Relaxed surfaces of Mn17Ge3As4 (P4mm)

Miller indices refer to the conventional cell with roughly a = 7.7 Å, c = 6.3 Å. A slab's termination, or an adsorbate's site, needn't be the most stable one. Unless it was free, the lattice is the bulk crystal's, which may come from another functional.

A (001) slab (8 As, 6 Ge and 34 Mn atoms, net moment 15.3 μB), relaxed in RPBE with the first 24 atoms held:
48
Lattice="7.4074 0 0 0 7.4074 0 0 0 25.0901" pbc="T T F"
Mn 1.865 1.865 6.122
Mn 5.542 1.865 6.122
Mn 1.865 5.542 6.122
Mn 5.542 5.542 6.122
Ge 3.704 0 6.172
Ge 0 3.704 6.172
Ge 3.704 3.704 6.277
Mn 0 0 6.379
Mn 1.862 0 8.001
Mn 5.546 0 8.001
Mn 0 1.862 8.001
Mn 0 5.546 8.001
Mn 3.704 1.827 8.067
Mn 1.827 3.704 8.067
Mn 5.58 3.704 8.067
Mn 3.704 5.58 8.067
As 1.83 1.83 9.708
As 5.577 1.83 9.708
As 1.83 5.577 9.708
As 5.577 5.577 9.708
Mn 3.704 3.704 10.133
Mn 3.704 0 10.151
Mn 0 3.704 10.151
Mn 0 0 10.38
Mn 1.777 1.777 12.209
Mn 5.63 1.777 12.209
Mn 1.777 5.63 12.209
Mn 5.63 5.63 12.209
Ge 3.704 0 12.611
Ge 0 3.704 12.611
Ge 3.704 3.704 12.659
Mn 0 0 12.785
Mn 1.829 0 14.323
Mn 5.579 0 14.323
Mn 0 1.829 14.323
Mn 0 5.579 14.323
Mn 3.704 1.818 14.355
Mn 1.818 3.704 14.355
Mn 5.59 3.704 14.355
Mn 3.704 5.59 14.355
As 1.826 1.826 16.125
As 5.581 1.826 16.125
As 1.826 5.581 16.125
As 5.581 5.581 16.125
Mn 0 0 16.186
Mn 3.704 3.704 16.186
Mn 3.704 0 16.255
Mn 0 3.704 16.255

A (001) slab with C added as an adsorbate (8 As, 1 C, 6 Ge and 34 Mn atoms, net moment 13.3 μB), relaxed in RPBE with the first 24 atoms held:
49
Lattice="7.4074 0 0 0 7.4074 0 0 0 25.0901" pbc="T T F"
Mn 3.704 0 6.318
Mn 0 3.704 6.318
Mn 0 0 6.39
Mn 3.704 3.704 6.397
As 1.827 1.827 6.453
As 5.58 1.827 6.453
As 1.827 5.58 6.453
As 5.58 5.58 6.453
Mn 3.704 1.816 8.229
Mn 1.816 3.704 8.229
Mn 5.591 3.704 8.229
Mn 3.704 5.591 8.229
Mn 1.833 0 8.253
Mn 5.574 0 8.253
Mn 0 1.833 8.253
Mn 0 5.574 8.253
Mn 0 0 9.767
Ge 3.704 3.704 9.926
Ge 3.704 0 9.977
Ge 0 3.704 9.977
Mn 1.778 1.778 10.38
Mn 5.63 1.778 10.38
Mn 1.778 5.63 10.38
Mn 5.63 5.63 10.38
Mn 0 0.024 12.245
Mn 3.704 0.01 12.448
Mn 0 3.706 12.435
Mn 3.704 3.689 12.44
As 1.816 1.832 12.885
As 5.591 1.832 12.885
As 1.828 5.585 12.859
As 5.579 5.585 12.859
Mn 3.704 1.805 14.513
Mn 1.801 3.713 14.518
Mn 5.607 3.713 14.518
Mn 0 5.527 14.534
Mn 3.704 5.593 14.501
Mn 0 1.88 14.634
Mn 1.85 7.401 14.579
Mn 5.557 7.401 14.579
Mn 0 7.325 16.205
Ge 3.704 3.709 16.268
Mn 1.929 1.879 16.391
Mn 5.478 1.879 16.391
Ge 3.704 7.404 16.425
Ge 0 3.806 16.535
Mn 1.886 5.545 16.479
Mn 5.522 5.545 16.479
C 0 1.75 16.703

A (001) slab with O added as an adsorbate (8 As, 6 Ge, 34 Mn and 1 O atoms, net moment 16 μB), relaxed in RPBE with the first 24 atoms held:
49
Lattice="7.4074 0 0 0 7.4074 0 0 0 25.0901" pbc="T T F"
Mn 3.704 0 6.318
Mn 0 3.704 6.318
Mn 0 0 6.39
Mn 3.704 3.704 6.397
As 1.827 1.827 6.453
As 5.58 1.827 6.453
As 1.827 5.58 6.453
As 5.58 5.58 6.453
Mn 3.704 1.816 8.229
Mn 1.816 3.704 8.229
Mn 5.591 3.704 8.229
Mn 3.704 5.591 8.229
Mn 1.833 0 8.253
Mn 5.574 0 8.253
Mn 0 1.833 8.253
Mn 0 5.574 8.253
Mn 0 0 9.767
Ge 3.704 3.704 9.926
Ge 3.704 0 9.977
Ge 0 3.704 9.977
Mn 1.778 1.778 10.38
Mn 5.63 1.778 10.38
Mn 1.778 5.63 10.38
Mn 5.63 5.63 10.38
Mn 0 0.003 12.226
Mn 0 3.677 12.433
Mn 3.704 3.689 12.448
Mn 3.704 7.4 12.437
As 1.862 1.815 12.874
As 5.545 1.815 12.874
As 1.831 5.558 12.884
As 5.577 5.558 12.884
Mn 0 1.884 14.518
Mn 1.83 3.663 14.543
Mn 5.577 3.663 14.543
Mn 0 5.554 14.536
Mn 3.704 5.575 14.512
Mn 3.704 1.775 14.631
Mn 1.856 7.395 14.57
Mn 5.552 7.395 14.57
Mn 0 0.033 16.011
Ge 3.704 3.617 16.34
Ge 0 3.872 16.378
Mn 1.965 5.508 16.361
Mn 5.442 5.508 16.361
Ge 3.704 7.405 16.449
Mn 1.671 1.812 16.64
Mn 5.737 1.812 16.64
O 0 0.966 17.527

A (001) slab with O added as an adsorbate (8 As, 6 Ge, 34 Mn and 1 O atoms, net moment 17.5 μB), relaxed in RPBE with the first 24 atoms held:
49
Lattice="7.4074 0 0 0 7.4074 0 0 0 25.0901" pbc="T T F"
Mn 3.704 0 6.318
Mn 0 3.704 6.318
Mn 0 0 6.39
Mn 3.704 3.704 6.397
As 1.827 1.827 6.453
As 5.58 1.827 6.453
As 1.827 5.58 6.453
As 5.58 5.58 6.453
Mn 3.704 1.816 8.229
Mn 1.816 3.704 8.229
Mn 5.591 3.704 8.229
Mn 3.704 5.591 8.229
Mn 1.833 0 8.253
Mn 5.574 0 8.253
Mn 0 1.833 8.253
Mn 0 5.574 8.253
Mn 0 0 9.767
Ge 3.704 3.704 9.926
Ge 3.704 0 9.977
Ge 0 3.704 9.977
Mn 1.778 1.778 10.38
Mn 5.63 1.778 10.38
Mn 1.778 5.63 10.38
Mn 5.63 5.63 10.38
Mn 7.403 0.005 12.218
Mn 0.004 3.702 12.435
Mn 3.706 3.701 12.44
Mn 3.705 7.403 12.435
As 1.839 1.816 12.879
As 5.572 1.835 12.871
As 1.822 5.586 12.891
As 5.591 5.568 12.879
Mn 1.84 3.693 14.521
Mn 3.715 5.567 14.521
Mn 1.854 0.003 14.59
Mn 5.541 0.003 14.555
Mn 3.72 1.824 14.553
Mn 7.404 1.867 14.555
Mn 5.583 3.687 14.553
Mn 7.405 5.553 14.59
Mn 7.344 0.064 16.036
Ge 3.733 3.674 16.337
Ge 3.667 0.002 16.384
Ge 7.406 3.74 16.384
Mn 1.887 5.521 16.441
Mn 1.874 1.906 16.485
Mn 5.501 5.533 16.485
Mn 5.606 1.801 16.626
O 6.839 0.568 17.598

A (001) slab with O added as an adsorbate (8 As, 6 Ge, 34 Mn and 1 O atoms, net moment 18.6 μB), relaxed in RPBE with the first 24 atoms held:
49
Lattice="7.4074 0 0 0 7.4074 0 0 0 25.0901" pbc="T T F"
Mn 3.704 0 6.318
Mn 0 3.704 6.318
Mn 0 0 6.39
Mn 3.704 3.704 6.397
As 1.827 1.827 6.453
As 5.58 1.827 6.453
As 1.827 5.58 6.453
As 5.58 5.58 6.453
Mn 3.704 1.816 8.229
Mn 1.816 3.704 8.229
Mn 5.591 3.704 8.229
Mn 3.704 5.591 8.229
Mn 1.833 0 8.253
Mn 5.574 0 8.253
Mn 0 1.833 8.253
Mn 0 5.574 8.253
Mn 0 0 9.767
Ge 3.704 3.704 9.926
Ge 3.704 0 9.977
Ge 0 3.704 9.977
Mn 1.778 1.778 10.38
Mn 5.63 1.778 10.38
Mn 1.778 5.63 10.38
Mn 5.63 5.63 10.38
Mn 0 0 12.216
Mn 3.704 0 12.436
Mn 0 3.704 12.436
Mn 3.704 3.704 12.433
As 1.823 1.823 12.878
As 5.584 1.823 12.878
As 1.823 5.584 12.878
As 5.584 5.584 12.878
Mn 3.704 1.84 14.531
Mn 1.84 3.704 14.531
Mn 5.567 3.704 14.531
Mn 3.704 5.567 14.531
Mn 1.871 0 14.577
Mn 5.537 0 14.577
Mn 0 1.871 14.577
Mn 0 5.537 14.577
Mn 0 0 15.996
Ge 3.704 3.704 16.333
Ge 3.704 0 16.38
Ge 0 3.704 16.38
Mn 1.865 1.865 16.529
Mn 5.542 1.865 16.529
Mn 1.865 5.542 16.529
Mn 5.542 5.542 16.529
O 0 0 17.642

A (001) slab (8 As, 6 Ge and 34 Mn atoms, net moment 15.7 μB), relaxed in RPBE with the first 24 atoms held:
48
Lattice="7.4074 0 0 0 7.4074 0 0 0 25.0901" pbc="T T F"
Mn 3.704 0 6.318
Mn 0 3.704 6.318
Mn 0 0 6.39
Mn 3.704 3.704 6.397
As 1.827 1.827 6.453
As 5.58 1.827 6.453
As 1.827 5.58 6.453
As 5.58 5.58 6.453
Mn 3.704 1.816 8.229
Mn 1.816 3.704 8.229
Mn 5.591 3.704 8.229
Mn 3.704 5.591 8.229
Mn 1.833 0 8.253
Mn 5.574 0 8.253
Mn 0 1.833 8.253
Mn 0 5.574 8.253
Mn 0 0 9.767
Ge 3.704 3.704 9.926
Ge 3.704 0 9.977
Ge 0 3.704 9.977
Mn 1.778 1.778 10.38
Mn 5.63 1.778 10.38
Mn 1.778 5.63 10.38
Mn 5.63 5.63 10.38
Mn 0 0 12.226
Mn 3.704 3.704 12.427
Mn 0 3.705 12.451
Mn 3.704 7.406 12.451
As 1.818 1.818 12.873
As 5.59 1.818 12.873
As 1.818 5.589 12.873
As 5.589 5.589 12.873
Mn 3.704 1.827 14.509
Mn 1.828 3.704 14.511
Mn 5.58 3.704 14.511
Mn 3.704 5.58 14.513
Mn 1.867 0 14.586
Mn 5.54 0 14.586
Mn 0 1.867 14.586
Mn 0 5.54 14.585
Mn 0 0 16.174
Ge 3.704 3.703 16.296
Ge 3.704 0 16.414
Ge 0 3.702 16.413
Mn 1.863 1.862 16.464
Mn 5.545 1.862 16.464
Mn 1.861 5.546 16.464
Mn 5.546 5.546 16.464
